Relaxed structures from a DFT study of the 180° domain wall on (11-20) in wurtzite Zn0.833Cd0.167O

They can include metastable forms and reference structures, such as a clean host or a free molecule. Learned potentials proposed many of the starting structures, and made any amorphous part.

The alloy with the wall at one place (Cd20O120Zn100), relaxed in r2SCAN+rVV10:
240
Lattice="10.5461 0 0.001 0 11.3851 0.0111 0.0002 2.8703 24.8028" pbc="T T T"
Zn 7.621 5.044 0.838
Zn 10.252 8.766 0.834
O 2.776 8.87 0.83
Cd 7.818 10.707 0.837
O 2.61 3.15 0.864
O 8.11 3.14 0.867
Zn 10.183 3.153 0.883
O 0.143 5.02 0.867
Zn 2.172 5.035 0.915
O 8.239 8.613 0.855
Zn 4.813 8.758 0.923
O 5.577 10.505 0.923
O 0.068 10.717 0.875
Zn 2.149 10.704 0.856
Cd 4.88 3.234 0.965
O 5.612 5.232 0.951
O 8.222 6.044 2.395
O 0.337 7.792 2.384
Zn 7.43 7.843 2.43
O 2.67 0.31 2.457
O 0.167 2.234 2.523
Zn 2.141 2.195 2.498
Zn 7.612 2.207 2.548
O 2.818 5.971 2.512
Zn 4.798 6.015 2.526
Zn 10.177 5.967 2.502
Zn 2.289 7.883 2.452
O 5.455 7.858 2.528
Zn 10.189 0.342 2.554
Cd 4.858 11.628 2.6
O 8.21 0.344 2.697
O 5.652 2.245 2.705
O 2.929 8.935 3.995
O 2.818 3.075 4.135
Zn 2.206 4.966 4.114
O 5.306 5.007 4.116
O 7.913 8.809 4.086
Cd 10.088 8.846 4.109
O 8.234 3.026 4.217
Zn 4.803 3.125 4.225
Zn 10.185 3.136 4.207
O 0.206 5.045 4.171
Cd 7.477 5.047 4.162
Zn 4.919 8.802 4.158
Zn 7.499 10.737 4.24
Zn 2.249 10.778 4.167
O 0.29 10.886 4.202
O 5.537 10.637 4.409
O 5.467 7.74 5.728
O 0.266 2.222 5.84
Zn 2.236 2.192 5.814
O 5.497 2.201 5.809
Zn 7.484 2.162 5.802
O 2.866 5.761 5.774
Zn 4.831 5.886 5.792
Zn 10.129 5.936 5.847
Cd 2.288 7.85 5.779
Zn 7.465 7.887 5.768
O 2.868 11.696 5.812
O 8.177 11.709 5.808
Zn 10.142 11.748 5.824
O 0.12 7.807 5.92
Zn 4.85 11.731 5.872
O 8.165 6.063 5.965
O 5.564 4.913 7.316
O 8.134 8.983 7.256
Zn 4.847 3.09 7.437
O 8.149 3.079 7.425
Zn 7.532 4.947 7.447
Zn 2.156 4.956 7.409
Zn 10.122 8.893 7.444
O 0.192 10.778 7.45
Zn 7.543 10.842 7.445
O 2.86 3.102 7.468
Zn 10.124 3.103 7.471
O 0.184 4.98 7.465
Cd 4.89 8.933 7.464
Zn 2.17 10.833 7.463
O 5.582 10.977 7.514
O 2.71 8.972 7.58
O 2.701 6.081 8.916
O 0.235 2.197 9.103
Zn 2.212 2.163 9.087
O 5.514 2.249 9.082
Zn 7.493 2.208 9.067
O 8.111 5.766 9.134
Cd 4.88 5.913 9.112
Zn 10.103 5.94 9.075
O 0.089 7.87 9.084
Zn 2.098 7.934 9.11
Cd 7.643 7.88 9.063
O 2.878 11.697 9.089
O 8.155 11.737 9.085
Zn 10.125 11.71 9.086
Zn 4.856 11.77 9.14
O 5.482 7.962 9.293
O 2.922 2.952 10.745
Zn 4.889 3.078 10.749
O 8.135 3.069 10.715
Zn 10.104 3.093 10.742
O 0.048 4.994 10.727
Cd 2.22 4.998 10.749
O 2.778 8.863 10.732
Zn 10.222 8.917 10.726
O 8.279 9.087 10.736
O 0.279 10.788 10.682
Zn 2.249 10.773 10.717
O 5.478 10.752 10.716
Zn 7.458 10.843 10.699
Zn 7.499 4.925 10.811
Zn 4.769 8.913 10.813
O 5.502 4.939 10.975
O 5.559 2.046 12.242
Zn 7.567 2.161 12.349
Zn 10.159 6.006 12.334
O 0.181 7.865 12.3
Zn 4.87 11.645 12.344
O 8.134 11.706 12.319
Zn 10.149 11.699 12.277
Zn 2.254 2.118 12.386
O 0.226 2.174 12.364
O 8.143 5.876 12.376
Zn 4.851 6.106 12.413
Zn 2.232 7.936 12.362
Cd 7.598 7.936 12.396
O 5.334 7.975 12.427
O 2.834 11.653 12.37
O 2.818 6.109 12.481
O 10.128 10.638 13.938
Zn 0.254 3.215 14.049
Cd 5.404 3.203 14.047
O 7.664 3.174 14.022
Zn 0.194 8.812 14.037
Zn 8.108 10.77 14.046
O 2.325 3.186 14.074
Zn 8.216 5.014 14.132
O 10.258 5.071 14.07
O 2.228 8.867 14.098
Zn 2.875 10.695 14.103
O 4.896 10.744 14.085
Zn 2.811 5.095 14.164
O 4.821 5.233 14.156
Zn 5.451 8.893 14.156
O 7.452 8.97 14.308
O 10.09 7.798 15.562
O 7.486 11.852 15.551
Zn 2.879 2.245 15.732
Zn 8.164 2.299 15.688
O 10.135 2.433 15.71
Zn 0.252 5.971 15.721
O 7.529 5.95 15.713
Zn 5.548 6.051 15.742
Zn 8.131 7.833 15.731
Zn 2.906 7.893 15.667
O 4.88 7.897 15.723
O 2.44 11.722 15.701
Zn 5.503 11.716 15.661
Cd 0.26 11.753 15.655
O 4.839 2.15 15.844
O 2.228 6.035 15.782
O 2.4 8.967 17.226
O 2.217 3.159 17.344
Zn 5.544 3.171 17.343
O 4.882 5.025 17.288
Zn 5.54 8.816 17.324
O 5.031 10.733 17.331
Zn 0.242 3.224 17.384
O 7.528 3.169 17.358
Zn 2.9 5.019 17.351
Zn 8.164 5.046 17.36
O 10.137 5.096 17.37
O 7.536 8.644 17.418
Cd 0.227 8.823 17.36
Zn 3.011 10.816 17.359
Cd 7.979 10.773 17.377
O 10.143 10.874 17.508
O 4.849 2.255 18.927
Zn 5.576 5.92 18.892
O 5.013 7.774 18.875
Zn 2.874 2.251 18.983
Zn 8.16 2.268 19.005
O 10.142 2.274 19.005
O 2.175 5.814 18.988
Zn 0.219 5.92 19.047
O 7.557 5.941 19.02
O 2.271 11.744 18.955
Zn 0.295 11.801 19.047
Zn 5.469 11.791 18.954
Zn 8.202 7.811 19.063
Cd 2.846 7.875 19.057
O 10.186 7.793 19.191
O 7.437 11.837 19.207
O 4.81 5.01 20.441
Zn 5.522 3.184 20.518
O 4.723 10.836 20.457
O 2.199 3.141 20.613
Zn 0.239 3.167 20.645
O 7.506 3.195 20.631
Zn 2.847 5.004 20.648
Cd 5.592 8.881 20.634
Zn 2.783 10.825 20.642
Zn 8.197 5.039 20.654
O 10.167 5.03 20.702
Zn 0.215 8.894 20.724
O 7.774 8.905 20.653
Zn 8.272 10.818 20.656
O 10.244 10.807 20.655
O 2.189 8.958 20.818
O 4.726 13.7 22.053
O 2.244 6.03 22.247
Cd 5.525 6.022 22.216
Zn 8.218 13.641 22.221
Zn 0.253 6.022 22.288
O 7.707 6.064 22.266
Zn 8.266 7.94 22.302
Zn 0.271 11.74 22.301
O 2.254 11.741 22.314
Cd 5.546 11.714 22.257
O 7.73 11.733 22.328
Zn 2.783 13.638 22.271
O 10.201 13.617 22.29
Zn 2.813 7.936 22.393
O 10.232 7.907 22.355
O 4.771 8.039 22.455
O 7.656 3.297 23.766
Cd 5.407 3.115 23.911
Zn 0.176 3.195 23.917
O 2.208 3.172 23.924
Zn 2.685 5.081 23.932
O 4.663 5.09 23.924
Zn 8.228 5.131 23.903
Zn 0.24 8.88 23.949
O 7.572 8.859 23.873
Zn 8.243 10.682 23.893
O 10.275 10.749 23.889
Zn 2.811 10.75 23.914
O 10.261 5.089 23.952
O 2.252 8.892 24.006
Zn 5.531 8.934 23.987
O 4.825 10.722 24.022

The alloy with the wall at one place (Cd20O120Zn100), relaxed in r2SCAN+rVV10:
240
Lattice="10.5461 0 0 0 11.3851 0 -0.0497 2.9116 24.7978" pbc="T T T"
O 0.263 10.615 0.721
O 2.729 3.167 0.784
Cd 4.999 3.197 0.801
Zn 10.131 3.184 0.831
O 0.135 5.038 0.84
Zn 10.184 8.8 0.837
Zn 2.273 10.688 0.834
O 5.459 10.716 0.844
O 8.066 3.144 0.854
Zn 2.171 5.024 0.927
Zn 7.593 5.036 0.911
O 5.581 5.231 0.93
O 2.912 8.862 0.866
Zn 4.918 8.853 0.88
Zn 7.497 10.736 0.87
O 8.169 8.93 1.077
O 0.307 7.774 2.345
O 2.782 0.348 2.433
Zn 4.782 0.295 2.412
O 8.054 0.403 2.385
Zn 2.232 2.251 2.445
Zn 2.266 7.851 2.407
Cd 10.22 0.354 2.457
Zn 7.493 2.253 2.515
O 0.267 2.441 2.498
Zn 10.149 5.95 2.492
O 2.847 5.956 2.53
Zn 4.825 6.031 2.509
O 8.17 5.986 2.515
Zn 7.459 7.827 2.53
O 5.485 7.884 2.466
O 5.523 2.095 2.587
O 5.521 4.99 4.029
O 2.836 8.882 3.997
O 2.865 3.115 4.114
Zn 4.845 3.146 4.086
O 8.155 3.174 4.128
Zn 2.202 4.982 4.136
Zn 7.498 5.042 4.124
Zn 4.824 8.811 4.067
Cd 10.163 8.809 4.131
O 5.211 10.727 4.074
Zn 2.331 10.787 4.137
Zn 10.135 3.211 4.17
O 0.225 5.095 4.17
O 7.994 8.699 4.186
Cd 7.396 10.777 4.189
O 0.364 10.833 4.305
Zn 4.886 5.886 5.648
O 5.466 7.755 5.598
O 5.515 2.219 5.677
Zn 4.803 11.778 5.686
Zn 2.234 2.218 5.764
O 0.264 2.28 5.781
Zn 7.496 2.266 5.766
O 2.92 5.763 5.794
O 8.101 5.948 5.767
Zn 10.071 5.931 5.821
Cd 2.242 7.83 5.807
Zn 7.463 7.81 5.828
O 2.831 11.711 5.833
Zn 10.206 11.785 5.847
O 8.25 11.838 5.877
O 0.078 7.789 5.992
O 5.675 10.846 7.141
O 5.577 4.968 7.223
Zn 4.829 3.158 7.264
O 2.852 3.121 7.433
Zn 10.155 3.148 7.432
O 8.194 3.186 7.357
O 0.194 5.023 7.442
Zn 2.168 4.979 7.44
Zn 7.539 5.031 7.426
Cd 4.882 8.867 7.373
O 8.061 8.857 7.414
Zn 7.615 10.788 7.408
Zn 10.062 8.88 7.503
O 0.145 10.76 7.475
Zn 2.128 10.808 7.466
O 2.716 8.948 7.617
O 5.597 2.29 8.792
Zn 7.584 2.235 8.943
Cd 4.831 5.99 8.949
O 8.13 6.019 9.018
Zn 10.197 6.023 9.034
Cd 4.961 11.655 9.001
O 0.178 2.22 9.065
Zn 2.224 2.2 9.057
O 2.561 6.009 9.068
O 0.049 7.925 9.131
Zn 2.091 7.896 9.125
Zn 7.596 7.892 9.074
O 2.695 11.712 9.107
O 8.081 11.727 9.073
Zn 10.143 11.749 9.078
O 5.595 7.965 9.176
O 7.615 3.266 10.611
Cd 5.343 3.11 10.753
Zn 0.25 3.194 10.791
O 2.287 3.162 10.789
Zn 2.671 5.088 10.836
Zn 8.216 5.084 10.758
O 10.253 5.064 10.783
O 7.601 8.845 10.804
Zn 0.134 8.898 10.847
O 2.154 8.856 10.839
Zn 2.79 10.689 10.794
Zn 8.117 10.714 10.771
O 10.138 10.768 10.781
O 4.648 5.104 10.883
Zn 5.557 8.872 10.885
O 4.8 10.646 10.882
Zn 2.735 2.165 12.441
Cd 8.192 2.191 12.382
O 10.385 2.218 12.449
Zn 0.187 6.029 12.435
O 7.756 5.995 12.434
Zn 2.808 7.93 12.43
Zn 8.202 7.928 12.42
O 2.213 11.647 12.407
O 7.398 11.565 12.37
Zn 0.253 11.665 12.389
O 4.711 1.994 12.464
O 2.171 6.057 12.467
Cd 5.581 6.088 12.521
O 10.166 7.91 12.456
O 4.763 8.088 12.465
Zn 5.433 11.579 12.457
O 7.392 8.879 13.935
O 10.041 10.642 13.892
Zn 8.074 10.716 14.001
Zn 2.893 10.753 14.028
Zn 0.277 3.218 14.106
O 2.267 3.181 14.088
Zn 2.763 5.098 14.084
Zn 8.226 5.051 14.123
O 10.2 5.098 14.102
Zn 0.287 8.843 14.065
O 2.259 8.872 14.1
Zn 5.423 8.889 14.116
O 4.867 10.764 14.146
Cd 5.407 3.119 14.166
O 7.582 3.214 14.184
O 4.705 5.145 14.249
O 2.261 11.799 15.546
O 10.082 2.422 15.744
O 7.427 5.855 15.73
Zn 2.867 7.858 15.69
O 4.874 7.892 15.718
Cd 8.11 7.914 15.73
O 10.282 7.923 15.717
Cd 0.097 11.709 15.684
Zn 5.574 11.674 15.73
O 7.595 11.696 15.674
Zn 8.114 2.246 15.794
Zn 2.853 2.257 15.751
Zn 0.249 6.017 15.758
O 2.214 5.995 15.754
Zn 5.455 6.009 15.808
O 4.818 2.082 15.991
O 2.18 8.673 17.335
O 4.997 10.638 17.271
Cd 2.822 10.739 17.349
Zn 0.212 3.246 17.389
O 2.184 3.203 17.355
Zn 5.491 3.218 17.434
O 7.469 3.187 17.396
Zn 8.128 5.041 17.376
Zn 2.845 5.071 17.375
O 4.821 5.061 17.396
O 10.109 5.119 17.387
Zn 0.225 8.794 17.419
Zn 5.503 8.778 17.366
Zn 8.138 10.757 17.36
O 10.132 10.66 17.534
O 7.474 8.917 17.555
O 4.785 7.787 18.885
O 7.62 11.854 18.873
Zn 2.795 2.341 19.024
Zn 8.167 2.326 19.022
O 10.148 2.274 19.008
O 2.199 5.95 19.032
Zn 0.225 5.987 19.041
Zn 5.49 5.963 19.004
O 7.478 5.986 18.991
Zn 2.818 7.824 18.971
Zn 8.178 7.832 19.033
O 10.152 7.862 19.045
Zn 0.217 11.772 19.047
Cd 5.446 11.819 19.023
O 4.754 2.476 19.086
O 2.197 11.861 19.105
O 2.216 8.917 20.497
O 7.471 3.23 20.633
Zn 8.115 5.091 20.633
Zn 0.233 8.845 20.641
Cd 8.193 10.754 20.646
Zn 0.202 3.203 20.653
O 2.167 3.2 20.676
Zn 5.488 3.265 20.707
Zn 2.866 5.043 20.657
O 4.848 5.138 20.668
O 10.089 5.069 20.654
O 7.644 8.666 20.714
Cd 5.463 8.799 20.675
Zn 2.723 10.816 20.686
O 10.371 10.775 20.706
O 4.696 10.813 20.791
O 7.318 11.947 22.224
O 2.114 5.839 22.282
Zn 0.159 5.962 22.312
Zn 5.55 5.964 22.312
O 7.53 5.95 22.312
O 10.235 7.898 22.319
Zn 5.362 11.813 22.312
O 10.098 13.631 22.264
Zn 2.82 13.656 22.282
O 4.792 13.677 22.272
Zn 8.117 13.722 22.274
Zn 8.233 7.796 22.358
Cd 2.751 7.902 22.361
Zn 0.261 11.779 22.35
O 2.241 11.767 22.358
O 4.922 7.792 22.526
O 4.795 4.952 23.794
Zn 5.444 3.146 23.894
Zn 0.196 3.196 23.864
O 2.217 3.17 23.911
O 7.478 3.188 23.921
Zn 2.784 5.018 23.915
O 7.555 8.727 23.913
Zn 0.151 8.952 23.937
Zn 2.864 10.82 23.946
O 4.946 10.796 23.946
O 10.156 10.802 23.897
Zn 8.081 5.029 23.959
O 10.107 5.043 23.952
Zn 5.516 8.932 23.952
Cd 7.901 10.841 23.961
O 2.175 9.034 24.1

The alloy with the wall at one place (Cd20O120Zn100), relaxed in r2SCAN+rVV10:
240
Lattice="10.5461 0 0 0 11.3851 0 -0.0497 2.9116 24.7978" pbc="T T T"
O 0.266 10.613 0.726
O 2.73 3.168 0.792
Cd 4.999 3.192 0.815
Zn 10.132 3.185 0.837
O 0.137 5.037 0.847
Zn 10.185 8.798 0.844
Zn 2.275 10.688 0.838
O 8.066 3.143 0.862
Zn 2.174 5.025 0.933
Zn 7.592 5.034 0.918
O 5.579 5.228 0.937
O 2.913 8.862 0.87
Zn 4.92 8.852 0.882
O 5.459 10.716 0.852
Zn 7.497 10.734 0.875
O 8.17 8.929 1.082
O 2.785 0.348 2.436
Zn 4.785 0.293 2.422
O 8.055 0.401 2.389
O 0.309 7.771 2.35
Zn 2.268 7.851 2.41
Cd 10.221 0.352 2.461
Zn 2.233 2.251 2.453
Zn 7.494 2.25 2.521
O 0.269 2.438 2.502
Zn 10.149 5.948 2.5
O 2.849 5.956 2.537
Zn 4.827 6.029 2.518
O 8.171 5.983 2.52
Zn 7.461 7.823 2.532
O 5.487 7.882 2.468
O 5.524 2.094 2.603
O 5.521 4.988 4.039
O 2.838 8.883 3.999
O 2.865 3.115 4.122
Zn 4.845 3.145 4.102
O 8.156 3.17 4.133
Zn 2.202 4.982 4.141
Zn 7.498 5.038 4.128
Zn 4.825 8.809 4.068
Cd 10.169 8.805 4.138
O 5.215 10.725 4.085
Zn 2.331 10.789 4.137
Zn 10.137 3.206 4.173
O 0.226 5.09 4.176
O 8 8.695 4.187
Cd 7.401 10.771 4.193
O 0.365 10.832 4.309
O 5.474 7.75 5.596
O 5.509 2.222 5.7
Zn 4.884 5.882 5.661
Zn 4.807 11.776 5.694
Zn 2.24 2.225 5.777
O 0.267 2.277 5.785
Zn 7.491 2.263 5.768
O 2.917 5.762 5.802
O 8.107 5.941 5.77
Zn 10.078 5.917 5.834
Cd 2.244 7.83 5.809
Zn 7.474 7.803 5.828
O 2.833 11.715 5.831
O 8.245 11.837 5.882
Zn 10.201 11.782 5.852
O 0.08 7.776 5.995
O 5.563 4.984 7.246
O 5.668 10.864 7.17
Zn 4.855 3.16 7.299
O 2.866 3.12 7.449
Zn 10.127 3.146 7.421
O 8.171 3.181 7.361
Zn 2.172 4.979 7.448
Zn 7.524 5.029 7.424
Cd 4.906 8.867 7.364
O 8.059 8.858 7.413
Zn 2.111 10.794 7.436
Zn 7.609 10.794 7.418
O 0.2 5.016 7.464
Zn 10.062 8.859 7.508
O 0.135 10.742 7.468
O 2.737 8.949 7.61
O 5.624 2.314 8.863
O 0.159 2.188 9.046
Zn 2.128 2.21 9.043
Zn 7.573 2.232 8.98
Cd 4.818 6.009 8.998
O 8.135 6.048 9
Cd 4.857 11.687 8.995
O 2.63 6.004 9.086
Zn 10.125 6.02 9.051
O 0.135 7.914 9.132
Zn 2.106 7.921 9.147
Zn 7.55 7.925 9.09
O 2.677 11.717 9.086
O 8.108 11.702 9.1
Zn 10.099 11.693 9.101
O 5.595 8.014 9.221
O 8.236 3.274 10.501
Cd 4.739 3.118 10.657
O 2.553 3.162 10.733
Zn 10.196 3.172 10.685
O 5.688 5.043 10.718
O 0.095 5.094 10.732
Zn 2.07 5.079 10.75
Zn 7.632 5.125 10.68
O 8.154 8.842 10.715
O 2.816 8.851 10.749
O 0.207 10.729 10.692
Zn 2.18 10.73 10.717
Zn 7.487 10.695 10.698
Zn 4.796 8.89 10.761
Zn 10.117 8.863 10.775
O 5.521 10.704 10.801
Cd 7.662 2.248 12.298
Zn 2.221 7.879 12.346
Zn 7.478 7.951 12.315
O 8.166 11.561 12.286
O 2.789 11.693 12.314
Zn 10.168 11.668 12.296
O 5.431 2.042 12.366
Zn 2.141 2.142 12.38
O 0.078 2.2 12.374
O 2.645 5.984 12.373
Cd 4.932 6.036 12.429
O 8.066 6.069 12.378
Zn 10.121 6.067 12.357
O 0.192 7.902 12.359
O 5.463 8.087 12.381
Zn 4.851 11.615 12.364
O 7.469 8.944 14.01
O 10.159 10.632 13.962
Zn 2.839 10.72 14.048
Zn 8.132 10.742 14.047
Zn 0.153 3.23 14.086
O 2.206 3.151 14.087
Zn 2.673 5.051 14.114
Zn 8.134 5.092 14.114
O 10.171 5.114 14.095
Zn 0.276 8.833 14.098
O 2.317 8.842 14.075
Zn 5.457 8.931 14.138
O 4.87 10.775 14.128
Cd 5.348 3.107 14.209
O 7.582 3.251 14.203
O 4.655 5.106 14.327
O 2.269 11.787 15.549
Zn 2.826 2.253 15.747
Zn 2.877 7.844 15.681
O 4.881 7.903 15.705
O 10.3 7.913 15.733
Cd 0.109 11.741 15.733
Zn 5.574 11.675 15.71
O 7.595 11.72 15.685
Zn 8.097 2.269 15.796
O 10.065 2.438 15.755
O 7.416 5.873 15.754
Zn 0.224 6.004 15.756
O 2.189 5.992 15.758
Zn 5.452 6.021 15.819
Cd 8.13 7.915 15.759
O 4.789 2.067 16.022
O 2.191 8.67 17.326
O 5.011 10.639 17.26
O 2.176 3.203 17.356
Zn 5.476 3.224 17.446
O 7.453 3.194 17.41
Zn 0.206 3.256 17.4
Zn 8.118 5.043 17.391
Zn 2.84 5.072 17.378
O 4.813 5.069 17.41
O 10.097 5.123 17.399
Zn 0.237 8.799 17.43
Zn 5.508 8.777 17.365
Cd 2.839 10.735 17.358
Zn 8.133 10.764 17.367
O 7.473 8.925 17.576
O 10.126 10.656 17.554
O 4.784 7.793 18.885
O 7.618 11.86 18.882
Zn 2.79 2.343 19.027
Zn 8.162 2.331 19.03
O 10.144 2.276 19.015
Zn 0.222 5.99 19.049
O 2.196 5.951 19.036
Zn 5.487 5.968 19.017
O 7.474 5.993 19.005
Zn 2.818 7.825 18.971
Zn 8.18 7.836 19.047
Cd 5.444 11.822 19.015
O 4.747 2.478 19.098
O 10.154 7.866 19.052
Zn 0.215 11.773 19.061
O 2.195 11.861 19.105
O 2.217 8.92 20.497
O 7.468 3.233 20.642
Zn 8.113 5.094 20.644
Zn 0.233 8.848 20.65
Zn 0.198 3.205 20.66
O 2.164 3.201 20.68
Zn 5.485 3.267 20.717
Zn 2.864 5.044 20.662
O 4.845 5.14 20.678
O 10.088 5.072 20.662
O 7.645 8.669 20.727
Cd 5.464 8.803 20.677
Zn 2.724 10.819 20.689
Cd 8.191 10.757 20.651
O 10.37 10.777 20.718
O 4.696 10.818 20.788
O 7.317 11.949 22.231
O 2.114 5.841 22.287
Zn 0.159 5.963 22.319
Zn 5.548 5.967 22.322
O 7.529 5.952 22.323
O 10.236 7.899 22.326
Zn 5.361 11.814 22.314
O 10.097 13.632 22.271
Zn 2.819 13.658 22.286
O 4.79 13.678 22.281
Zn 8.116 13.723 22.281
Zn 8.233 7.797 22.369
Cd 2.751 7.904 22.363
Zn 0.261 11.781 22.36
O 2.241 11.768 22.362
O 4.921 7.796 22.528
O 4.796 4.955 23.804
Zn 5.443 3.147 23.902
Zn 0.196 3.197 23.871
O 2.217 3.173 23.916
O 7.477 3.189 23.928
Zn 2.785 5.021 23.921
O 7.554 8.728 23.922
Zn 0.152 8.952 23.945
Zn 2.864 10.82 23.949
O 4.946 10.796 23.948
O 10.156 10.801 23.904
Zn 8.081 5.029 23.967
O 10.106 5.043 23.958
Zn 5.515 8.931 23.959
Cd 7.902 10.84 23.965
O 2.177 9.033 24.105

The alloy with the wall at one place (Cd20O120Zn100), relaxed in r2SCAN+rVV10:
240
Lattice="10.5461 0 0 0 11.3851 0 -0.0497 2.9116 24.7978" pbc="T T T"
O 0.265 10.611 0.725
O 2.727 3.164 0.79
Cd 4.996 3.188 0.815
Zn 10.132 3.184 0.836
O 0.135 5.037 0.844
Zn 10.184 8.796 0.84
Zn 2.274 10.687 0.839
O 8.066 3.139 0.865
Zn 2.172 5.023 0.931
Zn 7.589 5.029 0.921
O 5.577 5.224 0.941
Zn 4.916 8.849 0.887
O 2.91 8.859 0.871
O 5.456 10.713 0.856
Zn 7.494 10.73 0.879
O 8.169 8.926 1.083
O 0.307 7.77 2.347
O 2.784 0.347 2.438
Zn 4.783 0.291 2.428
O 8.05 0.398 2.393
Zn 2.265 7.849 2.413
Cd 10.216 0.352 2.457
Zn 2.232 2.25 2.453
Zn 7.49 2.248 2.523
O 0.267 2.437 2.502
Zn 10.147 5.946 2.497
O 2.845 5.954 2.535
Zn 4.823 6.027 2.519
O 8.168 5.982 2.522
Zn 7.457 7.821 2.533
O 5.482 7.881 2.475
O 5.519 2.092 2.606
O 5.516 4.988 4.042
O 2.833 8.882 4.002
O 2.861 3.115 4.122
Zn 4.84 3.144 4.105
O 8.152 3.169 4.135
Zn 2.198 4.982 4.141
Zn 7.494 5.037 4.129
Zn 4.821 8.808 4.076
Cd 10.164 8.806 4.131
O 5.212 10.724 4.093
Zn 2.326 10.788 4.138
Zn 10.132 3.206 4.172
O 0.222 5.089 4.173
O 7.994 8.694 4.187
Cd 7.397 10.77 4.198
O 0.359 10.832 4.305
O 5.466 7.754 5.609
O 5.503 2.22 5.703
Zn 4.877 5.885 5.66
Zn 4.802 11.773 5.705
Zn 2.234 2.225 5.777
O 0.261 2.276 5.784
Zn 7.484 2.261 5.768
O 2.91 5.765 5.801
O 8.102 5.942 5.769
Zn 10.074 5.919 5.83
Cd 2.241 7.835 5.819
Zn 7.468 7.804 5.828
O 2.827 11.716 5.83
Zn 10.196 11.782 5.848
O 8.239 11.835 5.889
O 0.076 7.777 5.987
O 5.558 4.98 7.24
O 5.659 10.871 7.189
Zn 4.844 3.157 7.301
Zn 10.122 3.148 7.419
O 8.165 3.18 7.36
Zn 2.165 4.982 7.446
Zn 7.518 5.028 7.42
Cd 4.904 8.871 7.382
O 8.054 8.859 7.412
Zn 2.11 10.797 7.438
Zn 7.601 10.795 7.426
O 2.856 3.121 7.451
O 0.193 5.018 7.46
Zn 10.059 8.858 7.501
O 0.132 10.741 7.461
O 2.735 8.952 7.619
O 5.613 2.326 8.872
O 0.146 2.189 9.045
Zn 2.116 2.211 9.048
Zn 7.562 2.238 8.978
Cd 4.826 6.006 8.992
O 8.116 6.044 9.004
Zn 10.107 6.019 9.047
Cd 4.865 11.691 9.028
O 2.636 6.006 9.082
O 0.144 7.906 9.115
Zn 7.541 7.925 9.087
O 2.681 11.722 9.084
O 8.097 11.706 9.111
Zn 10.089 11.695 9.09
Zn 2.117 7.924 9.165
O 5.585 8.017 9.245
O 8.216 3.27 10.509
Cd 4.706 3.143 10.652
O 2.525 3.164 10.738
Zn 10.177 3.166 10.687
O 0.075 5.088 10.718
Zn 2.041 5.08 10.723
O 5.657 5.067 10.747
Zn 7.6 5.122 10.685
O 8.159 8.844 10.696
Zn 10.119 8.864 10.741
O 0.204 10.732 10.669
Zn 2.176 10.729 10.702
Zn 7.492 10.693 10.711
O 2.828 8.847 10.773
Zn 4.814 8.896 10.797
O 5.527 10.713 10.833
O 5.4 2.017 12.343
Cd 7.559 2.218 12.268
O 0.192 7.883 12.332
Zn 7.506 7.947 12.324
O 8.198 11.544 12.326
O 2.801 11.696 12.312
Zn 10.149 11.666 12.295
O 0.086 2.213 12.392
Zn 2.103 2.168 12.42
O 2.6 5.997 12.369
Zn 10.09 6.027 12.375
Cd 4.774 6.122 12.394
O 8.098 6.053 12.379
Zn 2.157 7.925 12.401
O 5.555 8.13 12.436
Zn 4.78 11.584 12.418
O 0.25 10.63 13.802
Zn 10.158 8.817 13.946
O 8.156 8.936 13.877
Zn 2.242 10.695 13.915
O 2.661 3.145 14.02
Zn 10.07 3.237 14.001
Zn 2.116 4.998 13.99
O 0.087 5.095 14.014
Zn 7.525 5.13 14.017
O 2.862 8.839 13.993
Zn 7.513 10.759 13.953
Cd 4.95 3.126 14.097
O 8.026 3.256 14.107
O 5.519 5.156 14.136
Zn 4.895 8.928 14.074
O 5.494 10.774 14.052
O 2.248 11.771 15.535
O 2.239 5.963 15.712
Zn 2.849 7.809 15.689
O 4.92 7.889 15.743
O 10.267 7.922 15.698
Cd -0.005 11.697 15.663
O 7.648 11.726 15.706
Zn 2.772 2.216 15.77
Zn 8.067 2.276 15.811
O 10.081 2.401 15.781
O 7.517 5.904 15.826
Zn 0.195 6.036 15.763
Cd 8.009 7.97 15.785
Zn 5.557 11.716 15.764
Zn 5.496 6.032 15.854
O 4.807 2.094 15.999
O 2.174 8.643 17.314
Cd 2.781 10.722 17.332
O 4.963 10.65 17.26
Zn 0.219 3.235 17.393
O 2.188 3.194 17.362
Zn 5.479 3.226 17.435
O 7.456 3.204 17.413
Zn 8.171 5.038 17.421
Zn 2.833 5.065 17.355
O 4.811 5.069 17.388
O 10.146 5.114 17.399
Zn 0.212 8.781 17.392
Zn 5.481 8.799 17.391
Zn 8.143 10.779 17.387
O 10.138 10.652 17.54
O 7.449 8.957 17.621
O 4.78 7.787 18.9
O 7.602 11.867 18.895
Zn 2.799 2.335 19.033
Zn 8.164 2.332 19.034
O 10.145 2.271 19.018
O 2.21 5.941 19.027
Zn 5.49 5.961 19.008
O 7.477 5.989 19.019
Zn 2.814 7.819 18.968
O 10.153 7.862 19.039
Zn 0.221 11.772 19.049
Cd 5.427 11.815 19.023
O 4.756 2.481 19.092
Zn 0.238 5.99 19.055
Zn 8.18 7.831 19.056
O 2.202 11.853 19.103
O 2.211 8.914 20.49
O 7.472 3.232 20.647
Zn 0.228 8.846 20.638
Zn 0.201 3.202 20.659
O 2.167 3.196 20.681
Zn 5.49 3.263 20.716
Zn 2.87 5.038 20.657
O 4.851 5.136 20.673
Zn 8.117 5.092 20.655
O 10.092 5.07 20.662
O 7.651 8.669 20.736
Cd 5.471 8.795 20.687
Zn 2.723 10.811 20.688
Cd 8.19 10.758 20.655
O 10.37 10.776 20.707
O 4.696 10.807 20.797
O 7.316 11.947 22.237
O 2.118 5.836 22.283
Zn 0.163 5.96 22.32
Zn 5.548 5.962 22.321
O 7.529 5.951 22.331
O 10.24 7.897 22.321
Zn 5.361 11.809 22.319
O 10.099 13.629 22.271
Zn 2.819 13.653 22.288
O 4.791 13.674 22.28
Zn 8.118 13.719 22.286
Zn 8.237 7.793 22.376
Cd 2.748 7.902 22.357
Zn 0.261 11.777 22.353
O 2.241 11.762 22.36
O 4.918 7.789 22.535
O 4.796 4.949 23.803
Zn 5.442 3.142 23.903
Zn 0.198 3.194 23.87
O 2.218 3.169 23.916
O 7.476 3.184 23.932
Zn 2.785 5.018 23.918
O 7.551 8.723 23.926
Zn 0.153 8.951 23.941
O 10.155 10.799 23.899
Zn 8.08 5.024 23.972
O 10.107 5.041 23.958
Zn 5.512 8.927 23.963
Zn 2.863 10.818 23.95
O 4.946 10.793 23.953
Cd 7.9 10.835 23.968
O 2.177 9.03 24.102
